Relaxed structures: Al0.375Ga0.625N/In0.375Ga0.625N on In0.125Ga0.875N(0001)

Each layer is strained to the substrate's lattice, and an alloy is one quasirandom cell.

A superlattice of the two layers (Al8Ga32In8N48), relaxed in r2SCAN:
96
Lattice="6.454 0 0 -3.227 5.5893 0 0 0 31.597" pbc="T T T"
N 1.567 0.937 0.616
N 4.861 0.937 0.607
N 3.215 3.731 0.552
N -0.013 3.683 0.772
Ga 3.217 1.863 1.204
Al -0.014 1.844 1.251
Ga -1.641 4.656 1.267
Ga 1.616 4.657 1.261
N -0.011 1.886 3.155
N 3.221 1.862 3.163
N -1.598 4.631 3.22
N 1.581 4.634 3.209
Ga 1.602 0.931 3.788
Ga 4.835 0.927 3.797
Al -0.005 3.713 3.782
Ga 3.215 3.718 3.817
N 1.613 0.931 5.732
N 0.034 3.74 5.696
N 4.835 0.889 5.751
N 3.188 3.737 5.768
Ga -0.004 1.864 6.342
Ga -1.608 4.652 6.342
Al 1.604 4.653 6.341
Ga 3.225 1.855 6.368
N 1.644 4.678 8.242
N 0.002 1.822 8.291
N 3.228 1.857 8.329
N -1.641 4.678 8.297
Al 3.223 3.731 8.845
Al 1.61 0.931 8.876
Al 4.848 0.924 8.866
Ga 0.007 3.723 8.872
N 3.228 3.734 10.73
N 4.888 0.949 10.763
N 1.576 0.952 10.77
N 0.008 3.685 10.815
Al 0.004 1.861 11.402
Ga 3.234 1.869 11.356
Ga -1.616 4.657 11.386
Ga 1.626 4.659 11.392
N 0.007 1.907 13.314
N 3.237 1.876 13.297
N -1.579 4.634 13.337
N 1.596 4.637 13.341
Ga 1.638 0.93 13.912
Ga 4.834 0.931 13.923
Al 0.009 3.743 13.929
Ga 3.235 3.724 13.956
N 1.729 0.888 15.845
N 0.015 3.84 15.824
N 4.752 0.888 15.86
N 3.239 3.72 15.922
Ga -1.599 4.677 16.518
Ga 1.627 4.674 16.532
In 0.018 1.861 16.551
Ga 3.236 1.853 16.566
N -1.69 4.729 18.472
N 1.722 4.721 18.499
N 3.235 1.856 18.561
N 0.024 1.759 18.657
Ga 4.855 0.934 19.229
Ga 3.256 3.737 19.168
In 0.004 3.757 19.246
Ga 1.629 0.916 19.254
N 3.337 3.685 21.137
N 4.856 1.019 21.188
N 1.618 0.916 21.251
N -0.074 3.68 21.345
Ga 3.246 1.874 21.827
Ga -0.002 1.863 21.915
Ga -1.612 4.64 21.922
In 1.656 4.653 21.976
N 3.226 1.888 23.753
N -0.01 1.967 23.898
N -1.549 4.598 23.883
N 1.535 4.6 24.085
In 1.631 0.935 24.679
In 4.809 0.967 24.741
Ga -0.03 3.731 24.665
In 3.252 3.694 24.798
N -0.034 3.837 26.704
N 1.706 0.89 26.837
N 4.715 0.899 26.878
N 3.213 3.71 26.956
In -0.009 1.882 27.526
Ga -1.619 4.673 27.498
Ga 1.577 4.666 27.48
Ga 3.205 1.849 27.591
N -1.712 4.719 29.465
N 1.678 4.713 29.455
N -0.015 1.76 29.639
N 3.207 1.856 29.575
Ga 1.595 0.916 30.233
Ga 4.824 0.914 30.22
Ga 3.21 3.744 30.156
In -0.017 3.754 30.253

A superlattice of the two layers (Al8Ga32In8N48), relaxed in r2SCAN:
96
Lattice="6.454 0 0 -3.227 5.5893 0 0 0 31.597" pbc="T T T"
N 3.224 1.862 0.531
N -0.014 1.886 0.583
N -1.599 4.626 0.594
N 1.575 4.629 0.746
Ga 1.608 0.926 1.183
Ga 4.828 0.938 1.234
Al -0.019 3.709 1.221
Ga 3.229 3.705 1.246
N 1.612 0.927 3.137
N 0.016 3.732 3.128
N 4.827 0.894 3.184
N 3.192 3.728 3.194
Ga -0.005 1.857 3.765
Ga 3.218 1.851 3.797
Al 1.599 4.648 3.751
Ga -1.616 4.651 3.77
N -0.001 1.815 5.714
N -1.65 4.677 5.722
N 1.64 4.673 5.657
N 3.22 1.853 5.755
Al 1.605 0.927 6.303
Al 4.842 0.919 6.284
Ga 0.002 3.721 6.287
Al 3.216 3.728 6.274
N 1.571 0.947 8.194
N 4.881 0.944 8.18
N 0.001 3.683 8.23
N 3.222 3.731 8.161
Al -0.003 1.859 8.813
Ga 3.229 1.862 8.784
Ga -1.617 4.653 8.816
Ga 1.614 4.657 8.817
N -0.002 1.907 10.716
N 3.234 1.866 10.731
N -1.576 4.634 10.773
N 1.58 4.638 10.767
Ga 1.615 0.939 11.338
Ga 4.845 0.934 11.356
Al 0.006 3.721 11.366
Ga 3.227 3.723 11.366
N 1.627 0.941 13.278
N 4.841 0.898 13.309
N 0.045 3.747 13.282
N 3.197 3.74 13.316
Ga 0.009 1.851 13.899
Ga 3.231 1.863 13.934
Ga -1.617 4.672 13.891
Al 1.631 4.668 13.902
N 0.017 1.757 15.834
N -1.695 4.727 15.828
N 1.716 4.718 15.793
N 3.229 1.861 15.905
Ga 1.607 0.928 16.546
Ga 4.864 0.936 16.508
In 0.008 3.731 16.53
Ga 3.244 3.743 16.498
N 1.609 0.931 18.546
N 4.867 1.034 18.472
N 3.329 3.696 18.457
N -0.072 3.684 18.633
Ga 3.249 1.879 19.119
Ga -0.003 1.875 19.227
Ga -1.61 4.649 19.213
In 1.648 4.67 19.277
N 3.238 1.886 21.048
N -0.006 1.974 21.206
N -1.537 4.601 21.177
N 1.542 4.606 21.386
In 1.64 0.939 21.972
Ga -0.021 3.738 21.972
In 4.816 0.97 22.052
In 3.261 3.696 22.091
N -0.018 3.839 24.008
N 1.721 0.89 24.125
N 4.731 0.899 24.187
N 3.225 3.711 24.251
In 0.012 1.882 24.823
Ga -1.606 4.675 24.791
Ga 1.592 4.666 24.789
Ga 3.214 1.849 24.882
N -1.699 4.722 26.751
N 1.693 4.709 26.772
N 0.011 1.753 26.934
N 3.213 1.851 26.857
Ga 3.239 3.732 27.444
Ga 1.614 0.909 27.539
Ga 4.835 0.929 27.498
In -0.016 3.745 27.546
N 3.331 3.672 29.421
N 1.615 0.912 29.535
N 4.837 1.026 29.457
N -0.091 3.671 29.647
Ga 3.236 1.866 30.142
Ga -0.012 1.842 30.196
Ga -1.631 4.644 30.215
In 1.651 4.66 30.224
